Relaxed structures: CoSi on AlAs(110)

The contact is strained to fit the semiconductor's face, in one or more orientations, and the learned potential PET-MAD chose the terminations. DFT then relaxed each cell, with the semiconductor's middle held.

A periodic cell with two interfaces (Al66As65Co72Si71), relaxed in r2SCAN:
274
Lattice="-8.0275 5.6763 0 -4.0138 -11.3526 0 2.4705 -5.6275 39.9102" pbc="T T T"
Al -6.021 -8.514 0
As -8.027 -7.095 0
As -4.014 -7.095 0
Al -10.034 -2.838 0
Al -6.021 -2.838 0
Al -2.007 -2.838 0
As -8.027 -1.419 0
As -4.014 -1.419 0
Al -6.021 2.838 0
As -8.027 4.257 0
Al -4.014 -11.353 2.007
As -6.021 -9.934 2.007
Al -8.028 -5.676 2.007
Al -4.014 -5.676 2.007
As -10.034 -4.257 2.007
As -6.021 -4.257 2.007
As -2.007 -4.257 2.007
Al -8.027 0 2.007
Al -4.014 0 2.007
As -6.021 1.419 2.007
Al -6.021 -8.514 4.014
As -8.027 -7.095 4.014
As -4.014 -7.095 4.014
Al -10.034 -2.838 4.014
Al -6.021 -2.838 4.014
Al -2.007 -2.838 4.014
As -8.027 -1.419 4.014
As -4.014 -1.419 4.014
Al -6.021 2.838 4.014
As -8.027 4.257 4.014
Al -4.014 -11.353 6.021
As -6.021 -9.934 6.021
Al -8.027 -5.676 6.021
Al -4.014 -5.676 6.021
As -10.034 -4.257 6.021
As -6.021 -4.257 6.021
As -2.007 -4.257 6.021
Al -8.027 0 6.021
Al -4.014 0 6.021
As -6.021 1.419 6.021
Al -6.046 -8.523 8.048
As -4.007 -7.164 7.961
As -8.028 -7.105 7.996
Al -10.012 -2.867 8.017
Al -2.04 -2.79 8.046
As -8.01 -1.472 7.962
As -0.02 -1.393 8.043
Al -6.027 2.859 8.03
Al -5.993 -2.873 8.063
As -4.035 -1.359 8.089
Al -7.999 0.072 9.831
Al -3.896 -5.7 9.874
Al -4.133 -11.21 9.963
Al -8.031 -5.767 10.039
As -5.984 -4.409 10.045
As -10.013 -4.326 9.986
As -1.97 -4.236 10.038
Al -4.049 0.077 10.136
As -6.068 1.5 10.059
As -6.079 -9.765 10.179
Al -5.958 -2.74 11.821
As -7.893 -1.333 11.751
As -3.635 -7.041 11.917
As -8.299 -7.264 11.985
Al -9.647 -3.003 12
As -3.856 -1.592 11.957
As -4.135 -12.427 12.104
Al -6.424 2.81 12.172
Al -5.646 -8.472 12.329
Al -2.635 -3.75 12.408
Si -8.92 -6.05 13.932
Co -3.244 -5.72 13.912
Si -6.989 -0.474 13.866
Co -5.089 -11.485 14
Co -7.111 -7.74 14.015
Si -0.875 -2.462 14.044
Co -5.153 -2.007 14.016
Si -6.922 -10.014 14.094
Si -2.935 -8.076 14.139
Si -5.001 -4.287 14.063
Co -9.212 -3.829 14.154
Co -7.126 1.778 14.168
Si -3.108 -1.114 14.628
Si -3.086 -10.574 14.697
Si -9.127 -8.727 14.702
Si -5.175 -6.763 14.71
Si -1.097 -4.951 14.686
Si -7.179 -3.007 14.699
Co -2.922 -12.82 14.927
Co -4.919 -9.035 14.896
Co -2.924 -3.375 14.884
Co -4.937 0.381 14.915
Co -0.972 -7.145 15.006
Co -6.971 -5.252 14.954
Co -8.524 -7.023 16.133
Co -6.511 -1.347 16.136
Si -4.724 -12.276 16.215
Co -6.475 -10.82 16.181
Si -6.739 -8.481 16.211
Si -2.749 -6.562 16.23
Co -4.481 -5.105 16.173
Co -0.495 -3.241 16.202
Si -4.729 -2.791 16.202
Si -6.728 0.962 16.249
Co -2.53 -8.894 16.262
Si -8.763 -4.691 16.255
Si -4.479 -9.798 17.047
Si -10.482 -7.915 17.014
Si -6.484 -6.011 17.024
Si -2.455 -4.121 17.037
Si -8.477 -2.232 17.05
Si -4.457 -0.345 17.01
Co -2.651 -11.341 17.113
Co -8.661 -9.448 17.104
Co -4.673 -7.54 17.108
Co -0.634 -5.649 17.124
Co -6.65 -3.755 17.117
Co -2.641 -1.877 17.105
Co -5.103 -11.505 18.394
Si -6.869 -10.034 18.429
Si -2.867 -8.126 18.45
Co -7.114 -7.718 18.377
Si -8.878 -6.253 18.421
Co -3.107 -5.817 18.401
Si -4.863 -4.348 18.429
Co -9.122 -3.939 18.41
Si -0.849 -2.461 18.434
Co -5.1 -2.034 18.374
Si -6.867 -0.575 18.422
Co -7.109 1.741 18.392
Si -9.14 -8.724 19.24
Si -5.132 -6.831 19.247
Si -7.134 -3.046 19.244
Si -3.115 -1.155 19.244
Co -2.922 -12.864 19.305
Si -3.121 -10.619 19.252
Co -4.936 -9.076 19.315
Co -0.915 -7.18 19.312
Co -6.938 -5.293 19.302
Si -1.116 -4.937 19.254
Co -2.921 -3.393 19.312
Co -4.926 0.384 19.302
Si -4.733 -12.272 20.646
Co -6.503 -10.804 20.59
Co -2.496 -8.904 20.593
Si -6.74 -8.49 20.632
Co -8.513 -7.019 20.585
Si -2.73 -6.589 20.639
Co -4.498 -5.119 20.586
Si -8.755 -4.707 20.631
Co -0.482 -3.228 20.593
Si -4.728 -2.805 20.628
Co -6.504 -1.339 20.581
Si -6.741 0.973 20.633
Si -0.465 -7.896 21.447
Si -6.474 -6.011 21.441
Si -4.462 -0.332 21.447
Si -2.468 -13.58 21.452
Co -2.666 -11.341 21.512
Si -4.471 -9.798 21.454
Co -8.678 -9.441 21.5
Co -4.673 -7.552 21.508
Co -0.661 -5.652 21.515
Si -2.462 -4.109 21.458
Co -6.677 -3.763 21.486
Co -2.656 -1.873 21.534
Co -5.087 -11.488 22.808
Co -1.095 -9.602 22.785
Si -2.871 -8.134 22.846
Co -7.109 -7.713 22.776
Si -8.882 -6.242 22.85
Co -3.097 -5.808 22.79
Si -4.872 -4.344 22.84
Co 0.925 -3.927 22.793
Co -5.102 -2.029 22.768
Si -6.874 -0.553 22.83
Si -6.883 -10.045 22.867
Si -0.847 -2.455 22.871
Si -9.135 -8.729 23.629
Si -7.146 -3.061 23.603
Co -2.908 -12.888 23.729
Si -3.088 -10.644 23.682
Co -4.91 -9.091 23.712
Co -0.957 -7.168 23.707
Si -5.141 -6.845 23.674
Co -6.932 -5.309 23.659
Si -1.105 -4.946 23.686
Co -2.913 -3.412 23.728
Si -3.145 -1.177 23.728
Co -4.92 0.351 23.675
Co -4.514 -5.123 24.949
Co -6.523 -1.368 24.889
Co -6.443 -10.827 24.972
Co -2.461 -8.905 25.014
Co -8.428 -6.994 24.976
Co -0.377 -3.275 25.016
Si -2.761 -6.587 25.139
Si -4.697 -12.305 25.19
Si -6.693 -8.506 25.152
Si -8.719 -4.71 25.158
Si -4.736 -2.796 25.151
Si -6.67 0.881 25.211
Co -8.607 -9.476 25.681
Si -2.329 -13.745 25.842
Si -4.412 -9.95 25.801
Si -0.417 -7.988 25.766
Si -2.504 -4.239 25.845
Co -6.729 -3.8 25.754
Co -2.604 -11.444 25.886
Co -4.658 -7.691 25.869
Co -2.584 -2.017 25.874
Si -6.42 -5.989 25.976
Co -0.734 -5.667 25.973
Al -4.431 -0.404 26.168
Al -0.24 -3.71 27.478
Al -3.205 -8.425 27.594
Al -7.986 -8.522 27.728
As -1.616 -12.345 27.798
As -5.394 -12.895 27.945
As -5.791 -7.245 27.923
Al -7.177 -2.972 27.926
As -1.178 -7.032 27.969
Al -3.499 -2.702 28.028
As -5.45 -1.309 28.227
As -3.599 -9.732 29.737
Al -5.593 -11.236 29.776
As -3.489 -4.354 29.84
As 0.52 -4.178 29.845
Al -1.638 -11.168 29.944
As -7.612 -9.818 29.852
Al -5.525 -5.721 29.871
As -7.519 -4.295 29.938
Al -1.402 -5.654 30.008
Al -5.532 0.106 30.118
As -5.574 -12.666 31.823
Al -3.512 -2.833 31.837
Al -3.582 -14.101 31.853
As -1.562 -12.702 31.87
Al -3.566 -8.476 31.859
Al 0.492 -8.494 31.894
Al -7.567 -8.447 31.877
As -5.55 -7.061 31.913
As -1.528 -7.109 31.936
As -5.531 -1.436 31.978
Al -5.557 -11.304 33.89
Al -1.543 -11.304 33.89
As -7.564 -9.885 33.89
As -3.55 -9.885 33.89
Al -5.557 -5.628 33.89
Al -1.543 -5.628 33.89
As -7.564 -4.208 33.89
As -3.55 -4.208 33.89
As 0.464 -4.208 33.89
Al -5.557 0.049 33.89
Al -3.55 -14.142 35.896
As -5.557 -12.723 35.896
As -1.543 -12.723 35.896
Al -7.564 -8.466 35.896
Al -3.55 -8.466 35.896
Al 0.464 -8.466 35.896
As -5.557 -7.047 35.896
As -1.543 -7.047 35.896
Al -3.55 -2.789 35.896
As -5.557 -1.37 35.896
Al -5.557 -11.304 37.903
Al -1.543 -11.304 37.903
As -7.564 -9.885 37.903
As -3.55 -9.885 37.903
As 0.464 -9.885 37.903
Al -5.557 -5.628 37.903
Al -1.543 -5.628 37.903
As -3.55 -4.208 37.903
As 0.464 -4.208 37.903
Al -5.557 0.049 37.903

A periodic cell with two interfaces (Al67As65Co72Si72), relaxed in r2SCAN:
276
Lattice="-8.0275 5.6763 0 -4.0138 -11.3526 0 2.1496 -2.5392 40.0126" pbc="T T T"
Al -6.021 -8.514 0
As -8.027 -7.095 0
As -4.014 -7.095 0
Al -10.034 -2.838 0
Al -6.021 -2.838 0
Al -2.007 -2.838 0
As -8.027 -1.419 0
As -4.014 -1.419 0
Al -6.021 2.838 0
As -8.027 4.257 0
Al -4.014 -11.353 2.007
As -6.021 -9.934 2.007
Al -8.027 -5.676 2.007
Al -4.014 -5.676 2.007
As -10.034 -4.257 2.007
As -6.021 -4.257 2.007
As -2.007 -4.257 2.007
Al -8.027 0 2.007
Al -4.014 0 2.007
As -6.021 1.419 2.007
Al -6.021 -8.514 4.014
As -8.027 -7.095 4.014
As -4.014 -7.095 4.014
Al -10.034 -2.838 4.014
Al -6.021 -2.838 4.014
Al -2.007 -2.838 4.014
As -8.027 -1.419 4.014
As -4.014 -1.419 4.014
Al -6.021 2.838 4.014
As -8.027 4.257 4.014
Al -4.014 -11.353 6.021
As -6.021 -9.934 6.021
Al -8.027 -5.676 6.021
Al -4.014 -5.676 6.021
As -10.034 -4.257 6.021
As -6.021 -4.257 6.021
As -2.007 -4.257 6.021
Al -8.027 0 6.021
Al -4.014 0 6.021
As -6.021 1.419 6.021
Al -10.082 -2.798 8.004
Al -6.042 -2.79 7.953
As -3.992 -1.468 7.976
As -8.058 -1.42 7.958
As 0.02 -1.437 8.007
Al -6 2.836 7.994
Al -6.015 -8.536 8.127
As -8.035 -7.105 8.105
As -4.042 -7.046 8.068
Al -1.986 -2.864 8.069
Al -8.081 0.109 9.842
As -6.094 -4.266 9.869
As -5.926 1.311 9.913
Al -3.886 -11.357 9.989
Al -8.169 -5.498 9.976
Al -4.032 -5.565 10.066
As -10.105 -4.048 10.084
Al -3.987 -0.216 10.059
As -6.024 -10.108 10.168
As -1.987 -4.138 10.187
As -8.073 -1.22 11.834
As -4.218 -7.12 11.925
As -4.083 -1.975 11.874
As -7.469 4.281 11.932
Al -6.455 -3.124 11.965
Al -5.788 2.507 12.052
Al -2.089 -8.213 12.231
Al -1.281 -3.022 12.44
Al -5.95 -9.496 12.531
As -7.977 -5.519 12.611
Al -5.809 -0.304 12.68
Si -9.656 -4.447 13.937
Si -7.5 -8.113 14.013
Co -5.115 -7.964 14.025
Si -3.32 -6.241 13.959
Co -2.965 -2.246 13.982
Co -8.904 -0.419 14.004
Co -5.087 1.528 14.016
Co -3.139 -11.807 14.075
Co -6.87 -4.154 14.075
Si -1.41 -0.604 14.083
Si -7.448 1.316 14.106
Si -5.315 -2.511 14.191
Si -4.105 -9.857 14.734
Si -2.093 -4.231 14.746
Co -2.384 -8.173 14.818
Si -8.063 -2.341 14.846
Si -4.053 -0.376 14.847
Co -8.441 -6.2 14.864
Si -6.031 -6.071 14.859
Co -2.448 1.302 14.856
Si -6.138 3.388 14.877
Co -4.357 -4.388 15.009
Co -0.459 -2.515 14.996
Co -6.375 -0.593 14.997
Co -8.287 -8.534 16.168
Si -5.841 -8.323 16.216
Co -4.211 -6.662 16.176
Si -1.803 -6.465 16.213
Co -10.304 -4.776 16.153
Co -2.27 -0.977 16.222
Co -8.29 0.876 16.208
Si -7.842 -4.542 16.254
Co -6.247 -2.885 16.254
Si -3.788 -2.654 16.281
Si 0.146 -0.764 16.27
Si -5.837 1.146 16.289
Si -3.207 -8.574 17.04
Co -4.881 -10.272 17.1
Si -9.24 -6.668 17.076
Co -6.9 -6.512 17.112
Si -5.197 -4.816 17.107
Co -2.837 -4.641 17.127
Si -1.209 -2.921 17.109
Co -8.894 -2.735 17.108
Si -7.219 -1.022 17.117
Co -4.857 -0.829 17.148
Si -3.212 0.909 17.078
Co -6.886 2.959 17.146
Co -3.034 -11.781 18.398
Co -5.031 -7.998 18.377
Co -1.025 -6.124 18.404
Co -7.046 -4.231 18.407
Co -3.02 -2.334 18.429
Co -5.03 1.464 18.417
Si -7.471 -8.22 18.455
Si -3.456 -6.338 18.462
Si -9.486 -4.438 18.456
Si -5.455 -2.555 18.484
Si -1.455 -0.646 18.46
Si -7.478 1.23 18.473
Co -6.436 -10.046 19.317
Si -4.093 -9.871 19.274
Co -2.426 -8.163 19.32
Co -8.448 -6.267 19.32
Si -6.098 -6.1 19.287
Co -4.425 -4.39 19.337
Si -2.085 -4.215 19.301
Co -0.424 -2.487 19.328
Si -8.112 -2.32 19.294
Co -6.444 -0.599 19.333
Si -4.088 -0.415 19.299
Si -6.101 3.371 19.294
Co -2.273 -10.436 20.599
Co -8.277 -8.55 20.602
Co -4.275 -6.66 20.614
Co -0.265 -4.771 20.615
Co -6.278 -2.88 20.611
Co -2.258 -0.985 20.614
Si -5.836 -8.327 20.663
Si -1.845 -6.444 20.68
Si -7.856 -4.546 20.665
Si -3.836 -2.665 20.675
Si 0.17 -0.759 20.656
Si -5.849 1.128 20.662
Co -4.873 -10.276 21.518
Si -3.213 -8.558 21.498
Si -9.23 -6.677 21.477
Co -6.869 -6.492 21.522
Si -5.21 -4.789 21.509
Si -1.199 -2.899 21.505
Co -8.897 -2.717 21.529
Si -7.23 -1.012 21.497
Co -4.876 -0.829 21.515
Si -3.199 0.888 21.489
Co -6.891 2.956 21.518
Co -2.875 -4.618 21.556
Co -3.024 -11.81 22.784
Si -7.449 -8.223 22.841
Co -5.024 -7.977 22.831
Co -1.023 -6.117 22.818
Co -7.032 -4.233 22.809
Co -3.016 -2.354 22.814
Co -5.026 1.432 22.782
Si -9.497 -4.432 22.857
Si -5.457 -2.546 22.877
Si -1.428 -0.668 22.869
Si -7.479 1.232 22.876
Si -3.48 -6.298 22.953
Co -6.393 -10.042 23.718
Si -4.112 -9.891 23.691
Co -2.459 -8.143 23.743
Co -8.469 -6.271 23.688
Si -6.115 -6.099 23.741
Si -2.074 -4.196 23.739
Si -8.157 -2.306 23.735
Co -6.465 -0.599 23.717
Si -4.089 -0.448 23.672
Si -6.109 3.342 23.683
Co -4.447 -4.367 23.808
Co -0.372 -2.48 23.757
Co -2.345 -10.461 24.928
Co -8.291 -8.591 24.918
Co -6.328 -2.868 24.935
Co -0.262 -4.797 25.017
Co -2.238 -1.021 24.969
Si -7.901 -4.536 25.121
Si -5.862 1.094 25.099
Si -5.847 -8.302 25.169
Co -4.342 -6.591 25.203
Si -1.84 -6.468 25.224
Si -3.827 -2.654 25.217
Si 0.121 -0.804 25.291
Si -9.37 -6.683 25.771
Co -4.9 -0.803 25.828
Si -3.288 0.835 25.763
Si -3.324 -8.56 25.875
Co -1.043 -8.459 25.905
Co -7.102 -6.525 25.858
Co -2.859 -4.588 25.882
Si -7.266 -1.086 25.947
Co -6.834 2.936 25.945
Co -4.907 -10.256 25.96
Si -5.45 -4.687 25.975
Si -1.195 -2.904 25.957
Al -7.76 -8.281 27.275
Al -3.503 -10.966 27.724
Al -3.825 -5.745 27.765
Al 0.223 -5.214 27.849
As -1.478 -9.587 27.986
Al -7.653 -5.556 27.986
As -1.898 -4.014 28.042
Al -4.44 0.079 27.97
As -6.104 -10.009 28.064
As -5.992 2.103 28.102
As -5.682 -4.235 28.321
As -3.79 -6.99 29.893
Al -1.907 -2.431 29.938
As -7.83 -1.051 29.899
As 0.096 -0.959 29.863
Al -5.874 -8.317 29.963
Al -1.711 -8.262 30.004
Al -5.887 -2.534 30.044
As -3.952 -1.103 30.049
As -7.861 -6.862 30.087
Al -5.974 3.293 30.176
Al -3.851 -5.429 31.896
As -1.873 -3.932 31.929
Al -3.868 -11.038 31.968
As -1.829 -9.658 32.013
As -5.876 -9.649 32.014
Al -7.85 -5.374 32.024
Al 0.123 -5.383 31.958
As -5.854 -3.99 32.01
Al -3.894 0.338 32.018
As -5.918 1.718 32.033
Al -5.878 -8.216 33.992
Al -1.864 -8.216 33.992
As -7.885 -6.796 33.992
As -3.871 -6.796 33.992
As 0.143 -6.796 33.992
Al -5.878 -2.539 33.992
Al -1.864 -2.539 33.992
As -3.871 -1.12 33.992
As 0.143 -1.12 33.992
Al -5.878 3.137 33.992
Al -3.871 -11.054 35.999
As -5.878 -9.635 35.999
As -1.864 -9.635 35.999
Al -7.885 -5.377 35.999
Al -3.871 -5.377 35.999
Al 0.143 -5.377 35.999
As -5.878 -3.958 35.999
As -1.864 -3.958 35.999
Al -3.871 0.299 35.999
As -5.878 1.718 35.999
Al -5.878 -8.216 38.006
Al -1.864 -8.216 38.006
As -7.885 -6.796 38.006
As -3.871 -6.796 38.006
As 0.143 -6.796 38.006
Al -5.878 -2.539 38.006
Al -1.864 -2.539 38.006
As -3.871 -1.12 38.006
As 0.143 -1.12 38.006
Al -5.878 3.137 38.006
